Relaxed surfaces of Gd2Ni2Al (Immm)

Miller indices refer to the conventional cell with roughly a = 4.2 Å, b = 5.5 Å, c = 8.5 Å. A slab's termination, or an adsorbate's site, needn't be the most stable one. Unless it was free, the lattice is the bulk crystal's, which may come from another functional.

A (001) slab (6 Al, 12 Gd and 12 Ni atoms), relaxed in r2SCAN:
30
Lattice="5.3707 0 0 0 8.3569 0 0 0 27.2169" pbc="T T F"
Gd 0 4.145 7.86
Gd 0 8.323 7.86
Ni 1.314 2.061 9.269
Ni 4.056 2.061 9.269
Ni 1.314 6.239 9.269
Ni 4.056 6.239 9.269
Al 2.685 4.15 9.374
Al 2.685 8.329 9.374
Gd 0 4.158 11.128
Gd 0 8.337 11.128
Gd 2.685 2.057 11.898
Gd 2.685 6.235 11.898
Al 0 2.065 13.608
Ni 1.435 4.154 13.608
Ni 3.936 4.154 13.608
Al 0 6.244 13.608
Ni 1.435 8.333 13.608
Ni 3.936 8.333 13.608
Gd 2.685 2.073 15.319
Gd 2.685 6.252 15.319
Gd 0 4.15 16.089
Gd 0 8.329 16.089
Al 2.685 4.158 17.843
Al 2.685 8.337 17.843
Ni 1.314 2.069 17.948
Ni 4.056 2.069 17.948
Ni 1.314 6.248 17.948
Ni 4.056 6.248 17.948
Gd 0 4.164 19.357
Gd 0 8.342 19.357

A (011) slab (6 Al, 12 Gd and 12 Ni atoms), relaxed in r2SCAN:
30
Lattice="5.4244 0 0 -2.1871 7.7044 0 0 0 27.1466" pbc="T T F"
Gd 3.642 3.013 7.626
Gd -0.164 6.865 7.626
Ni 0.926 1.885 8.144
Ni 2.544 5.737 8.144
Al 4.762 0.289 8.981
Al 0.956 4.141 8.981
Ni -0.635 2.548 10.159
Ni 0.984 6.4 10.159
Gd 2.142 1.394 10.391
Gd 3.761 5.246 10.391
Gd 4.718 0.308 12.211
Gd 0.912 4.16 12.211
Ni 3.568 3.06 12.411
Ni -0.237 6.912 12.411
Al 2.063 1.425 13.573
Al 3.682 5.278 13.573
Ni 2.177 3.643 14.736
Ni -1.629 7.495 14.736
Gd -0.591 2.543 14.936
Gd 1.028 6.395 14.936
Gd 1.985 1.457 16.755
Gd 3.603 5.309 16.755
Ni 4.762 0.303 16.987
Ni 0.956 4.155 16.987
Al -0.635 2.562 18.166
Al 0.983 6.414 18.166
Ni 3.201 0.966 19.002
Ni -0.605 4.818 19.002
Gd 2.103 3.69 19.521
Gd -1.703 7.542 19.521

A (112) slab (8 Al, 16 Gd and 16 Ni atoms), relaxed in r2SCAN:
40
Lattice="8.0088 0 0 -2.1202 9.0894 0 0 0 24.4188" pbc="T T F"
Gd 3.207 0.804 8.065
Ni 6.072 0.79 8.121
Ni 1.007 5.334 8.121
Gd 6.151 5.349 8.065
Al 3.103 4.033 8.332
Al -1.962 8.578 8.332
Gd 0.197 2.613 8.6
Gd 3.141 7.158 8.6
Ni 5.155 2.874 8.955
Ni 0.091 7.418 8.955
Ni 1.368 0.613 10.219
Ni 4.313 5.158 10.219
Gd 6.352 0.666 10.696
Gd 1.287 5.211 10.696
Al 6.369 3.863 10.868
Al 1.305 8.408 10.868
Gd 3.41 2.458 11.187
Gd 6.355 7.002 11.187
Ni 0.475 2.627 11.499
Ni 3.419 7.171 11.499
Ni 4.553 0.28 12.919
Ni -0.512 4.825 12.919
Gd 1.617 0.45 13.232
Gd 4.562 4.994 13.232
Al 1.603 3.589 13.551
Al 4.547 8.133 13.551
Gd 6.685 2.241 13.723
Gd 1.62 6.786 13.723
Ni 3.659 2.294 14.2
Ni -1.405 6.839 14.2
Ni 7.881 0.034 15.463
Ni 2.817 4.578 15.463
Gd 4.831 0.294 15.819
Gd -0.234 4.839 15.819
Al 4.869 3.419 16.087
Al -0.195 7.963 16.087
Ni 6.965 2.118 16.298
Ni 1.9 6.662 16.298
Gd 1.821 2.103 16.354
Gd 4.765 6.648 16.354

A (013) slab (10 Al, 20 Gd and 20 Ni atoms), relaxed in r2SCAN:
50
Lattice="8.3569 0 0 -2.1013 9.0938 0 0 0 26.6541" pbc="T T F"
Gd 0.055 3.402 8.085
Gd 4.234 3.402 8.085
Ni 0.008 8.397 8.082
Ni 4.187 8.397 8.082
Al 0.024 0.404 8.415
Al 4.203 0.404 8.415
Gd 2.08 6.39 8.52
Gd 6.259 6.39 8.52
Ni 2.119 1.676 8.939
Ni 6.297 1.676 8.939
Ni 2.119 3.978 9.996
Ni 6.297 3.978 9.996
Gd 0.018 8.291 10.648
Gd 4.197 8.291 10.648
Al 0.021 5.152 10.757
Al 4.2 5.152 10.757
Gd 0.017 2.029 11.12
Gd 4.196 2.029 11.12
Ni 2.112 6.414 11.397
Ni 6.291 6.414 11.397
Ni 2.103 8.672 12.696
Ni 6.281 8.672 12.696
Gd 2.113 4.054 13.038
Gd 6.291 4.054 13.038
Al 2.113 0.843 13.327
Al 6.292 0.843 13.327
Gd 0.013 6.727 13.616
Gd 4.191 6.727 13.616
Ni 0.023 2.109 13.958
Ni 4.201 2.109 13.958
Ni 0.013 4.366 15.257
Ni 4.191 4.366 15.257
Gd 2.108 8.751 15.534
Gd 6.287 8.751 15.534
Al 2.104 5.629 15.897
Al 6.283 5.629 15.897
Gd 2.107 2.49 16.006
Gd 6.286 2.49 16.006
Ni 0.007 6.803 16.658
Ni 4.185 6.803 16.658
Ni 2.108 0.011 17.715
Ni 6.287 0.011 17.715
Gd 0.045 4.39 18.134
Gd 4.224 4.39 18.134
Al 0.024 1.283 18.239
Al 4.203 1.283 18.239
Ni 2.117 2.384 18.572
Ni 6.295 2.384 18.572
Gd 2.07 7.379 18.569
Gd 6.249 7.379 18.569
